Relaxed structures: Pm-3m YMg(110) on P6/mmm LaGa2(0001)

4 cells of YMg(110) on 5 of LaGa2(0001), with [001] along [1-100]; the film is strained by −0.4% and −2.5% in the plane and +1.1% along its normal. The learned potential PET-MAD placed the film on the substrate, for up to three pairs of terminations. DFT then relaxed up to 6 Å on each side of the interface, with the rest of the substrate held and the rest of the film rigid, and the same atoms of each slab alone.

The interface (30 Ga, 15 La, 20 Mg and 20 Y atoms), relaxed in r2SCAN+rVV10:
85
Lattice="0 7.4186 0 -10.7079 -3.7093 0 0 0 38.4" pbc="T T F"
La -8.565 0.001 7.173
La -4.282 0.001 7.173
La 0.001 0.001 7.173
La -6.424 3.71 7.173
La -2.141 3.71 7.173
Ga -8.564 -2.476 9.08
Ga -10.705 -1.241 9.107
Ga -6.421 -1.241 9.107
Ga -10.705 1.233 9.08
Ga -6.422 1.233 9.08
Ga -2.139 1.233 9.08
Ga -8.563 2.468 9.107
Ga -4.28 2.468 9.107
Ga -4.281 4.942 9.08
Ga -2.138 6.178 9.107
La -8.558 0 11.42
La -4.275 0 11.42
La -10.7 3.709 11.42
La -6.417 3.709 11.42
La -2.134 3.709 11.42
Ga -8.566 -2.473 13.566
Ga -6.425 -1.236 13.566
Ga -6.425 1.236 13.566
Ga -2.142 1.236 13.566
Ga -8.566 2.473 13.566
Ga -4.283 2.473 13.566
Ga 0 2.473 13.566
Ga -4.283 4.946 13.566
Ga 0 4.946 13.566
Ga -2.142 6.182 13.566
La -8.556 0 15.805
La -4.254 0.001 15.832
La -0.004 0.001 15.825
La -6.417 3.71 15.839
La -2.179 3.711 15.822
Ga -10.686 -1.209 17.844
Ga -8.576 -2.436 17.887
Ga -6.455 -1.22 17.908
Ga -10.683 1.209 17.899
Ga -6.455 1.22 17.947
Ga -8.575 2.44 17.85
Ga -2.114 1.281 17.982
Ga -4.3 2.432 17.962
Ga -4.296 4.99 17.982
Ga -2.11 6.144 17.968
Y -8.54 -0.006 20.117
Y -2.818 3.701 20.236
Y -3.489 -0.002 20.279
Mg -0.509 1.584 20.442
Mg -5.783 2.106 20.503
Mg -5.793 5.307 20.482
Mg -0.527 5.829 20.471
Y -8.495 3.687 20.585
Mg -3.176 1.865 23.007
Mg -3.168 5.558 23.001
Mg -8.525 -1.799 23.098
Y -5.868 0.003 23.1
Mg -8.524 1.796 23.104
Y -0.47 3.708 23.079
Y -0.508 0.011 23.177
Y -5.838 3.716 23.196
Mg -5.848 -1.853 25.815
Y -8.525 0.001 25.815
Y -3.171 0.001 25.815
Mg -5.848 1.856 25.815
Mg -0.494 1.856 25.815
Y -8.525 3.711 25.815
Y -3.171 3.711 25.815
Mg -0.494 5.565 25.815
Mg -8.519 -1.853 28.465
Mg -8.519 1.856 28.465
Mg -3.165 1.856 28.465
Mg -3.165 5.566 28.465
Y -5.845 0.002 28.564
Y -0.491 0.002 28.564
Y -5.845 3.711 28.564
Y -0.491 3.711 28.564
Y -8.521 0.002 31.098
Y -3.167 0.002 31.098
Y -8.521 3.712 31.098
Y -3.167 3.712 31.098
Mg -5.844 -1.852 31.27
Mg -5.844 1.858 31.27
Mg -0.49 1.858 31.27
Mg -0.49 5.567 31.27

The strained slab of Pm-3m YMg(110) alone (20 Mg and 20 Y atoms), relaxed in r2SCAN+rVV10:
40
Lattice="0 7.4186 0 -10.7079 -3.7093 0 0 0 24" pbc="T T F"
Mg -5.839 -1.848 6.486
Mg -5.839 1.862 6.486
Mg -0.485 1.862 6.486
Mg -0.485 5.571 6.486
Y -8.516 0.007 6.74
Y -3.162 0.007 6.74
Y -8.516 3.716 6.74
Y -3.162 3.716 6.74
Y -5.838 0.007 9.201
Y -0.484 0.007 9.201
Y -5.838 3.716 9.201
Y -0.484 3.716 9.201
Mg -8.516 -1.848 9.357
Mg -8.516 1.861 9.357
Mg -3.162 1.861 9.357
Mg -3.162 5.571 9.357
Mg -5.841 -1.848 12.002
Y -8.518 0.006 12.002
Y -3.164 0.006 12.002
Mg -5.841 1.861 12.002
Mg -0.487 1.861 12.002
Y -8.518 3.716 12.002
Y -3.164 3.716 12.002
Mg -0.487 5.57 12.002
Mg -8.511 -1.848 14.652
Mg -8.511 1.861 14.652
Mg -3.157 1.861 14.652
Mg -3.157 5.571 14.652
Y -5.837 0.007 14.751
Y -0.483 0.007 14.751
Y -5.837 3.716 14.751
Y -0.483 3.716 14.751
Y -8.513 0.008 17.285
Y -3.159 0.008 17.285
Y -8.513 3.717 17.285
Y -3.159 3.717 17.285
Mg -5.836 -1.847 17.457
Mg -5.836 1.863 17.457
Mg -0.482 1.863 17.457
Mg -0.482 5.572 17.457

The interface (30 Ga, 15 La, 20 Mg and 20 Y atoms), relaxed in r2SCAN+rVV10:
85
Lattice="0 7.4186 0 -10.7079 -3.7093 0 0 0 38.4" pbc="T T F"
Ga -8.564 -2.482 7.017
Ga -10.706 -1.245 7.016
Ga -6.423 -1.245 7.016
Ga -10.706 1.227 7.017
Ga -6.423 1.227 7.017
Ga -2.139 1.227 7.017
Ga -8.564 2.464 7.016
Ga -4.281 2.464 7.016
Ga -4.281 4.937 7.017
Ga -2.139 6.173 7.016
La -8.56 -0.001 8.914
La -4.277 -0.001 8.914
La -10.701 3.708 8.914
La -6.418 3.708 8.914
La -2.135 3.708 8.914
Ga -8.566 -2.473 11.082
Ga -6.425 -1.236 11.082
Ga -6.425 1.236 11.082
Ga -2.142 1.236 11.082
Ga -8.566 2.473 11.082
Ga -4.283 2.473 11.082
Ga 0 2.473 11.082
Ga -4.283 4.946 11.082
Ga 0 4.946 11.082
Ga -2.142 6.182 11.082
La -8.563 0.01 13.284
La -4.275 0.004 13.281
La -10.7 3.708 13.291
La -6.431 3.706 13.291
La -2.144 3.714 13.28
Ga -10.702 -1.243 15.348
Ga -6.425 -1.241 15.349
Ga -8.563 2.464 15.413
Ga -4.282 2.463 15.37
Ga -2.138 6.17 15.386
Ga -8.568 -2.466 15.71
Ga -6.419 1.229 15.666
Ga -2.138 1.24 15.654
Ga -4.293 4.947 15.658
Ga -0.006 4.935 15.659
La -6.419 3.698 17.643
La -2.184 3.695 17.647
La -0.009 7.407 17.635
La -8.561 0.01 17.665
La -4.235 -0.01 17.65
Mg -8.491 -2.015 20.458
Mg -3.146 1.854 20.49
Mg -8.502 2.051 20.48
Mg -3.138 5.602 20.489
Y -5.916 0.03 20.794
Y -0.388 3.733 20.785
Y -0.541 0.035 20.921
Y -5.725 3.735 20.905
Y -8.5 0.017 23.231
Y -3.157 0.025 23.32
Y -3.131 3.725 23.306
Y -8.497 3.732 23.376
Mg -5.821 -1.822 23.476
Mg -5.823 1.867 23.476
Mg -0.469 1.89 23.481
Mg -0.467 5.574 23.476
Mg -8.498 -1.833 26.108
Y -5.821 0.022 26.108
Y -0.467 0.022 26.108
Mg -8.498 1.877 26.108
Mg -3.144 1.877 26.108
Y -5.821 3.731 26.108
Y -0.467 3.731 26.108
Mg -3.144 5.586 26.108
Mg -5.814 -1.832 28.758
Mg -5.814 1.877 28.758
Mg -0.46 1.877 28.758
Mg -0.46 5.586 28.758
Y -8.494 0.022 28.858
Y -3.14 0.022 28.858
Y -8.494 3.732 28.858
Y -3.14 3.732 28.858
Y -5.816 0.023 31.392
Y -0.462 0.023 31.392
Y -5.816 3.732 31.392
Y -0.462 3.732 31.392
Mg -8.493 -1.831 31.564
Mg -8.493 1.878 31.564
Mg -3.139 1.878 31.564
Mg -3.139 5.588 31.564
